Relaxed structures from a DFT study of interstitial Ni at the threading mixed (a+c) dislocation in GaN (P63mc)

They can include metastable forms and reference structures, such as a clean host or a free molecule. Learned potentials proposed many of the starting structures, and made any amorphous part.

The defect in the dipole's cell (Ga336N336Ni, charge +2, net moment 2 μB), relaxed in r2SCAN:
673
Lattice="19.2073 -19.3712 2.4399 18.9034 19.3712 -3.2153 0 0 10.3674" pbc="T T T"
N 21.72 9.218 -1.774
N 16.974 11.989 -1.82
N 23.351 11.999 -1.792
N 20.189 11.984 -1.739
N 15.499 14.832 -1.73
N 18.756 14.764 -1.625
N 21.944 14.765 -1.623
Ga 28.034 7.471 -1.527
Ga 13.69 10.147 -1.503
Ga 15.302 7.279 -1.36
Ga 26.454 10.176 -1.383
N 20.645 17.538 -1.414
N 17.464 17.568 -1.413
Ga 26.608 4.734 -1.15
Ga 24.911 7.437 -1.215
Ga 16.912 10.107 -1.242
Ga 23.309 10.165 -1.181
Ga 15.37 12.934 -1.246
Ga 24.951 12.924 -1.187
Ga 18.553 7.346 -1.131
Ga 21.758 7.394 -1.089
Ga 20.129 10.132 -1.135
Ga 18.602 12.894 -1.094
Ga 21.795 12.91 -1.077
Ga 23.494 4.664 -0.956
Ga 17.196 15.697 -0.961
Ga 20.326 4.616 -0.921
Ga 20.392 15.675 -0.917
Ga 28.571 2.104 -0.806
Ga 22.276 1.878 -0.655
Ga 25.42 1.949 -0.73
Ga 19.105 18.453 -0.694
Ga 35.351 0.962 -0.619
Ga 32.229 1.217 -0.599
Ga 19.125 1.827 -0.638
Ga 27.25 -0.735 -0.432
N 32.56 4.765 -0.407
N 7.085 4.65 -0.273
Ga 12.849 0.541 -0.131
Ga 34.167 3.767 -0.124
N 10.36 4.582 -0.099
Ga 9.886 0.847 0.033
Ga 6.74 0.919 0.044
N 8.869 7.409 -0.046
Ga 3.579 0.925 0.059
N 10.536 10.234 0.144
Ga 29.416 -3.533 0.196
N 29.55 4.817 0.245
N 12.124 7.326 0.248
N 31.274 -4.367 0.268
Ga 16.782 -3.798 0.298
Ga 5.449 3.701 0.268
Ga 8.659 3.668 0.339
N 13.73 4.404 0.42
N 27.979 7.485 0.411
Ga 7.213 6.474 0.462
N 13.744 10.151 0.469
Ga 11.932 3.573 0.567
N 15.337 7.271 0.612
N 26.41 10.194 0.56
N 12.204 -4.766 0.711
Ga 31.181 4.097 0.691
Ga 10.431 6.412 0.659
N 24.89 7.429 0.73
N 16.933 10.111 0.723
N 15.412 12.954 0.725
Ga 15.396 -6.585 0.814
Ga 31.287 -6.281 0.818
N 26.585 4.709 0.79
N 18.57 7.327 0.83
N 20.126 10.135 0.821
N 23.285 10.174 0.768
N 24.905 12.955 0.761
N 17.124 4.501 0.926
Ga 29.605 6.633 0.86
N 21.758 7.382 0.864
Ga 12.09 9.194 0.91
N 18.6 12.915 0.865
N 21.768 12.933 0.875
N 33.472 -1.673 1.024
N 20.353 4.585 1.038
N 23.503 4.642 0.992
Ga 13.68 6.281 1.041
Ga 28.022 9.292 1.043
N 17.206 15.731 0.997
N 20.363 15.71 1.037
N 28.635 2.034 1.134
N 7.558 -7.378 1.226
Ga 13.845 -4.055 1.17
N 25.445 1.925 1.225
Ga 15.307 9.144 1.226
Ga 13.775 11.976 1.158
Ga 12.28 -6.576 1.318
N 9.232 -4.659 1.258
Ga 33.137 -3.547 1.314
N 30.291 -0.467 1.346
N 35.359 1.019 1.341
N 32.251 1.33 1.326
N 16.002 1.642 1.342
N 19.153 1.784 1.32
N 22.306 1.847 1.301
Ga 26.499 6.554 1.294
Ga 24.885 9.261 1.332
N 19.068 18.496 1.259
Ga 28.18 3.865 1.381
Ga 16.962 6.389 1.415
Ga 18.532 9.188 1.423
Ga 16.984 11.957 1.398
Ga 23.358 11.997 1.443
Ga 10.697 -9.229 1.482
N 6.173 -4.6 1.495
N 27.19 -0.719 1.484
Ga 20.193 6.451 1.548
Ga 23.366 6.497 1.508
Ga 21.729 9.229 1.457
Ga 20.189 11.972 1.488
Ga 15.594 14.777 1.48
N 11.203 -1.979 1.555
N 21.044 -0.956 1.635
N 24.174 -0.899 1.588
Ga 15.588 3.514 1.578
Ga 18.771 14.739 1.598
Ga 21.939 14.749 1.607
N 8.065 -1.842 1.681
N 14.755 -1.363 1.69
N 17.883 -1.053 1.705
Ga 18.799 3.654 1.736
Ga 25.108 3.775 1.657
Ga 9.171 -6.495 1.768
Ga 10.835 -3.816 1.839
N 4.908 -1.825 1.765
Ga 35.154 -0.864 1.765
N 12.829 0.575 1.798
Ga 21.98 3.711 1.752
N 34.141 3.853 1.809
Ga 17.474 17.536 1.815
Ga 20.633 17.517 1.814
N 22.964 -3.7 1.906
N 26.063 -3.63 1.897
Ga 32.099 -0.589 1.863
N 19.843 -3.746 1.995
N 3.602 0.949 2.013
N 6.763 0.948 1.998
N 9.9 0.891 1.984
Ga 23.929 0.978 2.012
Ga 27.085 1.137 1.953
Ga 30.375 1.534 2.004
N 23.071 -14.722 2.126
Ga 7.778 -3.7 2.131
N 29.101 -3.374 2.095
Ga 28.851 -1.421 2.077
Ga 17.654 0.833 2.09
Ga 20.78 0.919 2.057
Ga 33.862 2.003 2.137
N 19.897 -14.725 2.188
N 21.612 -6.488 2.169
N 24.805 -6.45 2.154
N 16.757 -3.881 2.235
Ga 14.65 0.58 2.241
N 5.475 3.728 2.226
N 21.628 -11.982 2.264
N 24.829 -11.967 2.255
N 20.088 -9.253 2.343
N 23.267 -9.226 2.251
N 26.485 -9.2 2.325
N 28.038 -6.418 2.305
Ga 4.651 -3.684 2.26
Ga 22.659 -1.829 2.349
Ga 25.788 -1.744 2.321
N 8.69 3.708 2.302
N 16.771 -14.673 2.371
N 18.469 -11.977 2.418
N 18.467 -6.541 2.352
Ga 19.523 -1.881 2.418
Ga 12.876 -1.395 2.397
Ga 9.711 -0.996 2.382
N 7.239 6.499 2.422
Ga 19.621 -18.452 2.535
Ga 16.376 -2.036 2.518
Ga 3.365 -0.917 2.499
Ga 6.533 -0.923 2.454
N 11.966 3.604 2.526
N 31.056 3.748 2.506
N 16.935 -9.262 2.6
Ga 24.554 -4.579 2.635
Ga 27.626 -4.558 2.575
N 10.467 6.437 2.626
Ga 21.479 -15.682 2.726
N 15.332 -11.944 2.73
Ga 21.443 -4.625 2.665
Ga 11.565 1.704 2.716
Ga 8.39 1.824 2.73
Ga 2.056 1.85 2.74
Ga 5.222 1.857 2.717
Ga 18.338 -15.68 2.834
Ga 23.221 -7.376 2.826
N 15.339 -6.561 2.753
N 31.399 -6.294 2.827
Ga 18.367 -4.687 2.838
Ga 32.676 4.685 2.837
N 29.546 6.555 2.795
Ga 20.061 -12.921 2.934
Ga 23.222 -12.907 2.852
Ga 21.692 -10.156 2.928
Ga 24.867 -10.13 2.911
Ga 20.078 -7.416 2.932
Ga 26.418 -7.345 2.9
Ga 7.104 4.62 2.949
N 12.13 9.198 2.882
N 13.789 -9.239 2.991
N 13.726 -3.775 2.989
N 13.738 6.295 3.019
N 27.975 9.255 2.982
Ga 18.548 -10.168 3.102
Ga 28.088 -10.107 3.055
Ga 10.363 4.533 3.113
N 13.796 12 3.126
Ga 16.937 -12.893 3.161
N 12.206 -11.892 3.175
Ga 16.963 -7.443 3.216
Ga 29.695 -7.258 3.2
N 26.451 6.499 3.237
Ga 8.854 7.383 3.169
N 15.338 9.144 3.197
N 12.218 -6.523 3.257
Ga 15.311 -4.722 3.312
N 33.234 -3.539 3.284
N 28.096 3.751 3.322
N 24.861 9.239 3.277
Ga 10.5 10.188 3.349
Ga 15.413 -10.144 3.427
N 10.642 -9.201 3.422
N 16.989 6.37 3.38
N 18.548 9.183 3.383
N 21.725 9.216 3.409
N 17.008 11.966 3.362
N 20.203 11.976 3.444
N 23.357 11.997 3.392
N 15.648 14.796 3.445
N 15.537 3.52 3.52
Ga 29.681 4.77 3.468
N 20.188 6.425 3.504
N 23.34 6.46 3.457
Ga 12.084 7.287 3.457
Ga 13.83 -12.8 3.568
N 25.058 3.712 3.603
N 18.806 14.754 3.557
N 21.961 14.762 3.56
Ga 13.841 -7.441 3.652
N 9.112 -6.456 3.711
Ga 31.769 -4.64 3.719
N 35.139 -0.823 3.717
N 18.766 3.621 3.694
N 21.942 3.665 3.706
Ga 13.759 4.41 3.653
Ga 28.038 7.468 3.654
Ga 13.718 10.106 3.695
Ga 12.27 -10.098 3.849
N 10.739 -3.733 3.774
N 32.12 -0.601 3.789
Ga 15.31 7.265 3.827
Ga 26.456 10.176 3.8
N 20.66 17.537 3.77
N 17.5 17.56 3.774
N 27.058 1.063 3.919
Ga 16.926 10.092 3.945
Ga 15.419 12.907 3.943
Ga 12.352 -4.722 3.958
Ni 29.093 -3.284 4.027
N 28.823 -1.439 3.988
N 17.613 0.791 4.04
N 20.741 0.868 4.011
N 23.893 0.921 3.97
N 30.306 1.336 3.953
Ga 26.614 4.734 4.032
Ga 24.913 7.436 3.969
Ga 20.136 10.127 4.05
Ga 23.312 10.164 4.003
Ga 24.954 12.924 3.996
Ga 10.714 -7.408 4.112
N 7.712 -3.65 4.076
N 33.832 2.075 4.095
Ga 17.083 4.547 4.142
Ga 18.558 7.34 4.054
Ga 21.76 7.393 4.096
Ga 18.622 12.887 4.09
Ga 21.803 12.908 4.106
N 4.6 -3.643 4.21
N 14.614 0.551 4.173
Ga 23.496 4.667 4.23
Ga 17.265 15.685 4.238
N 22.637 -1.881 4.304
N 25.796 -1.808 4.283
Ga 33.518 -1.73 4.27
N 12.824 -1.323 4.332
N 9.653 -0.943 4.341
Ga 20.329 4.615 4.264
Ga 20.416 15.673 4.27
N 19.487 -1.936 4.372
N 6.475 -0.875 4.409
Ga 28.612 2.103 4.372
N 19.637 -18.421 4.49
Ga 7.586 -7.376 4.467
Ga 9.263 -4.684 4.502
N 16.381 -2.114 4.467
N 3.315 -0.875 4.452
Ga 19.128 1.827 4.547
Ga 22.28 1.881 4.53
Ga 25.422 1.965 4.465
Ga 19.122 18.452 4.493
N 21.422 -4.662 4.617
N 24.608 -4.602 4.596
N 27.83 -4.518 4.615
Ga 30.348 -0.57 4.572
Ga 35.354 0.966 4.562
Ga 32.195 1.242 4.561
Ga 15.981 1.715 4.567
N 21.497 -15.658 4.679
Ga 6.172 -4.615 4.731
N 11.504 1.791 4.674
N 2.004 1.891 4.693
N 5.176 1.898 4.671
N 8.351 1.874 4.686
N 18.341 -15.647 4.784
N 23.236 -12.885 4.806
N 23.221 -7.381 4.781
N 18.302 -4.743 4.782
Ga 11.152 -2.067 4.789
Ga 24.17 -0.861 4.821
Ga 27.262 -0.697 4.782
N 32.603 4.815 4.767
N 20.056 -12.903 4.883
N 21.685 -10.149 4.878
N 24.889 -10.11 4.869
N 20.042 -7.432 4.879
N 26.471 -7.315 4.863
Ga 8.037 -1.876 4.909
Ga 14.729 -1.282 4.93
Ga 17.867 -0.992 4.929
Ga 21.03 -0.916 4.865
N 7.085 4.648 4.91
N 18.517 -10.166 5.046
N 28.122 -10.097 5.021
Ga 4.887 -1.847 4.994
N 16.908 -12.869 5.103
Ga 22.973 -3.664 5.145
Ga 12.85 0.541 5.053
Ga 34.177 3.778 5.054
N 10.361 4.579 5.084
N 8.867 7.401 5.136
Ga 18.106 -17.509 5.249
N 16.899 -7.473 5.158
N 29.766 -7.254 5.175
N 15.198 -4.813 5.249
Ga 19.841 -3.706 5.231
Ga 26.162 -3.596 5.156
Ga 9.887 0.846 5.216
Ga 3.581 0.925 5.242
Ga 6.741 0.919 5.228
N 10.534 10.201 5.32
Ga 19.957 -14.756 5.423
Ga 23.11 -14.747 5.355
N 15.358 -10.163 5.367
Ga 21.616 -6.46 5.4
Ga 24.796 -6.422 5.375
N 29.527 4.837 5.413
N 12.127 7.319 5.431
N 13.761 -12.848 5.505
Ga 21.661 -11.989 5.497
Ga 24.841 -11.972 5.481
Ga 23.274 -9.212 5.482
Ga 26.48 -9.184 5.548
Ga 28.054 -6.348 5.538
Ga 16.784 -3.796 5.482
Ga 5.45 3.7 5.452
Ga 8.659 3.667 5.523
Ga 16.862 -14.71 5.616
Ga 20.118 -9.24 5.581
N 13.767 -7.478 5.591
Ga 18.491 -6.51 5.592
N 31.789 -4.538 5.627
N 13.734 4.401 5.605
Ga 7.212 6.471 5.646
N 27.97 7.492 5.594
Ga 18.527 -11.989 5.657
N 13.744 10.151 5.665
N 26.407 10.196 5.743
N 12.207 -10.132 5.787
Ga 16.985 -9.267 5.841
Ga 11.933 3.572 5.751
Ga 31.194 4.225 5.813
Ga 10.431 6.41 5.843
N 15.339 7.27 5.799
N 12.205 -4.766 5.894
N 24.892 7.425 5.914
N 16.934 10.11 5.909
N 15.401 12.946 5.907
N 24.903 12.956 5.945
Ga 15.403 -11.971 5.968
Ga 15.399 -6.584 5.998
Ga 30.399 -3.333 6.028
N 26.59 4.698 5.974
Ga 29.595 6.649 6.041
N 18.573 7.326 6.016
N 21.762 7.378 6.049
N 20.127 10.134 6.005
N 23.285 10.173 5.952
N 18.595 12.913 6.048
N 10.649 -7.43 6.051
Ga 31.384 -6.429 6.091
N 17.128 4.5 6.111
Ga 12.093 9.187 6.094
N 21.765 12.933 6.059
Ga 13.848 -9.263 6.234
N 33.556 -1.696 6.224
N 20.36 4.581 6.223
N 23.518 4.629 6.18
Ga 13.681 6.279 6.225
Ga 28.018 9.297 6.227
N 17.17 15.718 6.195
N 20.351 15.708 6.224
N 30.48 -1.387 6.336
N 28.723 2.011 6.335
Ga 12.277 -11.921 6.419
N 7.561 -7.379 6.409
N 9.234 -4.659 6.441
Ga 13.846 -4.055 6.353
N 25.508 1.885 6.423
Ga 15.302 9.149 6.412
Ga 13.74 12.008 6.35
N 19.055 18.492 6.445
Ga 12.281 -6.576 6.501
N 35.356 1.009 6.52
N 32.154 1.218 6.519
N 16.007 1.642 6.527
N 19.164 1.782 6.506
N 22.331 1.839 6.487
Ga 26.499 6.548 6.478
Ga 24.885 9.259 6.515
Ga 33.372 -3.586 6.574
Ga 28.182 3.852 6.555
Ga 16.963 6.389 6.599
Ga 18.531 9.189 6.607
Ga 21.729 9.227 6.641
Ga 16.972 11.962 6.581
Ga 23.356 11.997 6.627
Ga 10.697 -9.228 6.664
N 6.179 -4.601 6.678
N 11.205 -1.979 6.739
N 27.411 -0.844 6.74
Ga 20.195 6.449 6.732
Ga 23.371 6.489 6.692
Ga 20.184 11.973 6.672
Ga 15.516 14.77 6.675
N 21.073 -0.96 6.821
N 24.238 -0.915 6.773
Ga 15.59 3.513 6.761
Ga 25.126 3.749 6.843
Ga 18.749 14.738 6.785
Ga 21.931 14.749 6.792
N 4.914 -1.825 6.949
N 8.069 -1.841 6.865
N 14.76 -1.362 6.875
N 17.896 -1.054 6.889
Ga 18.804 3.652 6.92
Ga 21.989 3.704 6.936
Ga 9.173 -6.495 6.952
Ga 10.837 -3.816 7.023
Ga 35.19 -0.871 6.956
N 12.832 0.575 6.982
N 34.118 3.812 6.987
Ga 17.452 17.53 6.998
Ga 20.624 17.516 6.998
N 23.029 -3.703 7.097
N 26.276 -3.674 7.124
Ga 32.092 -0.676 7.053
Ga 27.181 1.068 7.136
N 18.05 -17.462 7.202
N 19.868 -3.746 7.18
N 3.603 0.949 7.197
N 6.765 0.948 7.182
N 9.902 0.891 7.168
Ga 20.796 0.916 7.241
Ga 23.964 0.964 7.198
N 23.073 -14.722 7.309
N 24.818 -6.456 7.331
Ga 7.782 -3.7 7.314
Ga 17.662 0.833 7.274
Ga 30.491 1.924 7.302
Ga 33.838 1.952 7.302
N 19.901 -14.723 7.372
N 21.631 -11.98 7.447
N 24.83 -11.967 7.438
N 23.27 -9.222 7.436
N 21.622 -6.485 7.351
N 16.768 -3.879 7.418
Ga 4.66 -3.684 7.445
Ga 14.653 0.58 7.425
N 5.474 3.727 7.409
N 20.093 -9.248 7.527
N 26.49 -9.203 7.507
N 18.474 -6.537 7.535
N 28.065 -6.427 7.506
Ga 22.699 -1.831 7.534
Ga 25.863 -1.781 7.493
N 8.691 3.708 7.485
N 16.784 -14.664 7.56
N 18.475 -11.972 7.602
Ga 19.541 -1.881 7.601
Ga 28.978 -1.744 7.559
Ga 12.879 -1.396 7.581
Ga 9.714 -0.996 7.566
Ga 6.536 -0.922 7.638
N 31.048 3.795 7.628
N 7.236 6.496 7.606
Ga 19.623 -18.45 7.719
N 29.643 -3.716 7.691
Ga 16.384 -2.034 7.701
Ga 3.373 -0.917 7.684
N 11.966 3.605 7.71
N 16.942 -9.253 7.782
Ga 21.48 -4.621 7.846
Ga 24.659 -4.581 7.806
N 10.466 6.437 7.809
Ga 21.482 -15.682 7.91
N 15.348 -11.924 7.91
N 15.342 -6.558 7.936
Ga 11.567 1.704 7.9
Ga 8.392 1.824 7.914
Ga 2.056 1.85 7.924
Ga 5.223 1.857 7.901
Ga 18.345 -15.678 8.018
Ga 23.223 -12.907 8.036
Ga 23.23 -7.369 8.01
N 31.384 -6.36 8.032
Ga 18.382 -4.682 8.02
Ga 27.929 -4.564 7.995
Ga 32.695 4.673 8.035
N 29.545 6.556 7.977
Ga 20.065 -12.919 8.117
Ga 21.695 -10.153 8.111
Ga 24.87 -10.128 8.093
Ga 20.084 -7.41 8.115
Ga 26.428 -7.34 8.068
Ga 7.104 4.619 8.133
N 12.119 9.202 8.067
Ga 28.085 -10.119 8.24
N 13.792 -9.235 8.174
N 13.729 -3.773 8.171
N 13.736 6.299 8.203
N 27.973 9.256 8.166
Ga 16.944 -12.887 8.345
Ga 18.552 -10.164 8.285
Ga 10.363 4.533 8.296
N 13.725 12.07 8.322
N 12.209 -11.886 8.362
Ga 16.969 -7.436 8.399
Ga 29.693 -7.303 8.383
N 12.218 -6.521 8.441
N 26.45 6.498 8.42
Ga 8.852 7.381 8.353
N 15.318 9.169 8.382
Ga 15.316 -4.718 8.494
N 33.16 -3.57 8.497
N 28.096 3.752 8.499
N 24.858 9.239 8.461
Ga 10.492 10.191 8.536
Ga 15.421 -10.13 8.61
N 10.64 -9.198 8.606
N 16.983 6.379 8.563
N 23.338 6.458 8.64
Ga 12.082 7.292 8.641
N 18.537 9.193 8.567
Ga 31.415 -4.491 8.699
N 15.535 3.522 8.702
Ga 29.664 4.791 8.682
N 20.184 6.428 8.687
Ga 13.852 -12.763 8.753
Ga 13.843 -7.437 8.835
N 25.06 3.702 8.786
Ga 13.757 4.413 8.836
N 9.11 -6.455 8.895
N 35.111 -0.831 8.908
N 18.763 3.623 8.877
N 21.94 3.662 8.889
Ga 12.27 -10.09 9.031
N 10.739 -3.732 8.958
N 32.057 -0.606 8.979
Ga 12.354 -4.72 9.141
N 27.059 1.023 9.077
N 30.297 1.386 9.122
N 17.611 0.79 9.223
N 20.737 0.865 9.193
N 23.887 0.91 9.151
N 33.837 2.064 9.249
Ga 10.714 -7.405 9.296
N 7.71 -3.65 9.26
Ga 17.079 4.552 9.323
N 4.595 -3.643 9.395
N 25.775 -1.835 9.437
Ga 33.469 -1.749 9.431
N 14.613 0.551 9.357
N 22.63 -1.887 9.485
N 28.895 -1.697 9.478
N 12.823 -1.322 9.516
N 9.651 -0.942 9.525
N 19.483 -1.939 9.554
N 3.309 -0.876 9.637
N 6.472 -0.875 9.593
N 19.637 -18.421 9.675
Ga 7.584 -7.374 9.651
Ga 9.262 -4.683 9.686
N 16.379 -2.115 9.65
Ga 15.979 1.716 9.749
N 21.416 -4.668 9.796
N 24.596 -4.622 9.759
Ga 30.29 -0.485 9.807
N 21.494 -15.659 9.863
Ga 6.168 -4.614 9.915
N 11.503 1.792 9.858
N 2.002 1.889 9.877
N 5.175 1.898 9.855
N 8.35 1.875 9.87
N 18.337 -15.652 9.968
N 23.231 -12.889 9.99
N 23.21 -7.388 9.966
N 26.433 -7.349 10.033
N 18.298 -4.746 9.964
N 27.853 -4.554 9.96
Ga 11.151 -2.067 9.973
Ga 21.025 -0.919 10.047
Ga 24.165 -0.871 10.002
N 20.051 -12.906 10.067
N 21.679 -10.153 10.062
N 24.877 -10.122 10.051
N 20.036 -7.436 10.062
Ga 8.035 -1.875 10.093
Ga 14.728 -1.282 10.112
Ga 17.865 -0.993 10.111
N 18.511 -10.173 10.23
N 28.114 -10.103 10.207
Ga 4.883 -1.847 10.178
N 16.898 -12.884 10.288
N 16.895 -7.477 10.342
Ga 22.967 -3.673 10.317
Ga 26.132 -3.608 10.315
Ga 18.102 -17.512 10.433
N 29.723 -7.282 10.357
N 15.195 -4.814 10.431
Ga 19.837 -3.709 10.412
Ga 23.108 -14.75 10.539
Ga 19.953 -14.758 10.607
N 15.354 -10.17 10.552
Ga 21.609 -6.463 10.583
Ga 24.783 -6.43 10.558
N 13.755 -12.866 10.692
Ga 21.657 -11.993 10.68
Ga 24.836 -11.979 10.664
Ga 23.268 -9.217 10.664
Ga 26.465 -9.2 10.728
Ga 28.005 -6.414 10.708
Ga 16.848 -14.73 10.796
Ga 18.519 -11.997 10.841
Ga 20.112 -9.244 10.764
N 13.766 -7.479 10.775
Ga 18.487 -6.512 10.777
N 12.206 -10.134 10.97
Ga 16.982 -9.271 11.026
Ga 15.4 -11.978 11.158
N 10.648 -7.431 11.235
Ga 13.847 -9.264 11.419
Ga 12.277 -11.921 11.605
N 18.047 -17.466 12.386
